Relaxed structures: Im-3m Li(110) on Cmce BaSiN2(010)

10 cells of Li(110) on 2 of BaSiN2(010), with [1-10] along [10-1]; the film is strained by +4.4% and −4.8% in the plane and −0.6% along its normal. The learned potential PET-MAD placed the film on the substrate, for up to three pairs of terminations. DFT then relaxed up to 6 Å on each side of the interface, with the rest of the substrate held and the rest of the film rigid, and the same atoms of each slab alone.

The interface (Ba32Li50N64Si32), relaxed in r2SCAN+rVV10:
178
Lattice="5.5994 7.5741 0 -5.5994 7.5741 0 0 0 48" pbc="T T F"
Ba 0.004 3.434 7.285
Ba -2.795 7.945 7.291
Ba 2.805 7.945 7.291
Ba 0.004 11.008 7.285
N 0 0.67 7.999
N 0 8.244 7.999
N -2.798 10.707 8.001
N 2.801 10.707 8.001
N -4.199 5.685 8.087
N -1.398 5.689 8.083
N 1.4 5.685 8.087
N 4.201 5.688 8.083
Si -2.797 4.818 8.565
Si 2.802 4.818 8.565
Si 0.002 6.558 8.565
Si 0.002 14.132 8.565
Si 0.003 1.087 9.725
Si 0.003 8.661 9.725
Si -2.796 10.29 9.727
Si 2.803 10.29 9.727
N -1.398 1.9 10.29
N 1.403 1.901 10.289
N -2.797 4.391 10.298
N 2.803 4.391 10.298
N 0.002 6.987 10.296
N -1.398 9.474 10.29
N 1.403 9.476 10.289
N 0.002 14.561 10.296
Ba 0.001 4.317 11.021
Ba -2.796 7.06 11.018
Ba 2.804 7.06 11.018
Ba 0.001 11.891 11.021
Ba 0 0.492 12.967
Ba 0 8.066 12.967
Ba -2.8 10.869 12.967
Ba 2.8 10.869 12.967
N 0 3.176 13.683
N -4.2 5.681 13.733
N -1.4 5.681 13.733
N 1.4 5.681 13.733
N 4.2 5.681 13.733
N -2.8 8.185 13.683
N 2.8 8.185 13.683
N 0 10.75 13.683
Si 0 4.85 14.278
Si -2.8 6.511 14.278
Si 2.8 6.511 14.278
Si 0 12.424 14.278
Si 0 2.724 15.398
Si -2.8 8.637 15.398
Si 2.8 8.637 15.398
Si 0 10.298 15.398
N -1.4 1.893 15.943
N 1.4 1.893 15.943
N -1.4 9.468 15.943
N 1.4 9.468 15.943
N 0 4.398 15.993
N -2.8 6.963 15.993
N 2.8 6.963 15.993
N 0 11.972 15.993
Ba -2.8 4.279 16.709
Ba 2.8 4.279 16.709
Ba 0 7.082 16.709
Ba 0 14.656 16.709
Ba 0 3.295 18.653
Ba -2.8 8.066 18.653
Ba 2.8 8.066 18.653
Ba 0 10.869 18.653
N 0 0.611 19.369
N -4.2 5.681 19.418
N -1.4 5.681 19.418
N 1.4 5.681 19.418
N 4.2 5.681 19.418
N 0 8.185 19.369
N -2.8 10.75 19.369
N 2.8 10.75 19.369
Si -2.8 4.85 19.963
Si 2.8 4.85 19.963
Si 0 6.511 19.963
Si 0 14.085 19.963
Si 0 1.063 21.084
Si 0 8.637 21.084
Si -2.8 10.298 21.084
Si 2.8 10.298 21.084
N -1.4 1.893 21.629
N 1.4 1.893 21.629
N -1.4 9.468 21.629
N 1.4 9.468 21.629
N -2.8 4.398 21.678
N 2.8 4.398 21.678
N 0 6.963 21.678
N 0 14.537 21.678
Ba 0 4.279 22.394
Ba -2.8 7.082 22.394
Ba 2.8 7.082 22.394
Ba 0 11.853 22.394
Ba -0.02 0.491 24.33
Ba 0.001 8.045 24.324
Ba -2.813 10.882 24.318
Ba 2.803 10.858 24.345
N -2.803 8.18 25.035
N -0.028 10.756 25.021
N 0.018 3.175 25.071
N -1.404 5.668 25.115
N 4.183 5.702 25.14
N 2.761 8.183 25.104
N 1.388 13.252 25.055
N 1.391 5.678 25.173
Si -2.816 6.493 25.635
Si -0.006 12.437 25.635
Si -0.011 4.839 25.68
Si 2.783 6.525 25.696
Si -2.808 8.618 26.739
Si -0.019 10.308 26.717
Si -0.006 2.715 26.778
Si 2.77 8.641 26.822
N -2.834 6.955 27.337
N -4.183 9.475 27.334
N -1.417 9.474 27.316
N 1.341 9.459 27.325
N 4.186 9.474 27.282
N 0.009 11.965 27.336
N -0.028 4.376 27.401
N 2.79 6.977 27.435
Ba 2.879 4.301 28.017
Ba -0.134 7.049 28.061
Ba 0.047 14.71 28.091
Ba -2.9 4.208 28.168
Li -0.016 3.516 29.231
Li -0.02 10.077 29.162
Li -3.004 8.976 29.264
Li 2.757 7.514 29.423
Li -3.196 6.706 31.407
Li -0.303 12.55 31.428
Li -0.091 1.311 31.451
Li 1.932 4.323 31.474
Li 0.195 7.07 31.531
Li 2.072 9.767 31.473
Li -1.256 4.344 31.986
Li -1.376 9.714 31.982
Li 3.193 6.877 32.66
Li 1.565 2.372 33.711
Li 1.671 11.811 33.68
Li -5.093 7.018 33.802
Li -1.931 7.259 33.888
Li 4.007 9.607 33.933
Li 0.676 5.386 33.978
Li 0.928 8.631 33.96
Li -0.425 3.6 36.254
Li 2.375 4.358 36.254
Li -3.225 5.872 36.254
Li -0.425 6.63 36.254
Li 2.375 7.387 36.254
Li 5.174 8.145 36.254
Li -3.225 8.902 36.254
Li -0.425 9.659 36.254
Li 2.375 10.417 36.254
Li -0.425 12.689 36.254
Li 0.974 2.464 38.644
Li -1.826 4.736 38.644
Li 0.974 5.494 38.644
Li 3.773 6.251 38.644
Li -4.626 7.008 38.644
Li -1.826 7.766 38.644
Li 0.974 8.523 38.644
Li 3.773 9.281 38.644
Li -1.826 10.796 38.644
Li 0.974 11.553 38.644
Li -0.428 3.606 40.976
Li 2.372 4.363 40.976
Li -3.228 5.878 40.976
Li -0.428 6.636 40.976
Li 2.372 7.393 40.976
Li 5.171 8.15 40.976
Li -3.228 8.908 40.976
Li -0.428 9.665 40.976
Li 2.371 10.423 40.976
Li -0.428 12.695 40.976

The strained slab of Im-3m Li(110) alone (Li50), relaxed in r2SCAN+rVV10:
50
Lattice="5.5994 7.5741 0 -5.5994 7.5741 0 0 0 23.04" pbc="T T F"
Li -0.445 3.585 6.647
Li 2.355 4.343 6.647
Li -3.245 5.857 6.647
Li -0.445 6.615 6.647
Li 2.355 7.372 6.647
Li 5.154 8.13 6.647
Li -3.245 8.887 6.647
Li -0.445 9.645 6.647
Li 2.355 10.402 6.647
Li -0.445 12.674 6.647
Li 0.956 2.446 9.026
Li -1.844 4.718 9.026
Li 0.956 5.476 9.026
Li 3.756 6.233 9.026
Li -4.644 6.991 9.026
Li -1.844 7.748 9.026
Li 0.956 8.505 9.026
Li 3.756 9.263 9.026
Li -1.844 10.778 9.026
Li 0.956 11.535 9.026
Li -0.444 3.581 11.516
Li 2.356 4.339 11.516
Li -3.244 5.854 11.516
Li -0.444 6.611 11.516
Li 2.356 7.368 11.516
Li 5.155 8.126 11.516
Li -3.244 8.883 11.516
Li -0.444 9.641 11.516
Li 2.356 10.398 11.516
Li -0.444 12.67 11.516
Li 0.955 2.445 13.907
Li -1.845 4.718 13.907
Li 0.955 5.475 13.907
Li 3.755 6.232 13.907
Li -4.645 6.99 13.907
Li -1.845 7.747 13.907
Li 0.955 8.505 13.907
Li 3.755 9.262 13.907
Li -1.845 10.777 13.907
Li 0.955 11.534 13.907
Li -0.447 3.587 16.238
Li 2.353 4.345 16.238
Li -3.247 5.859 16.238
Li -0.447 6.617 16.238
Li 2.353 7.374 16.238
Li 5.152 8.132 16.238
Li -3.247 8.889 16.238
Li -0.447 9.647 16.238
Li 2.352 10.404 16.238
Li -0.447 12.676 16.238
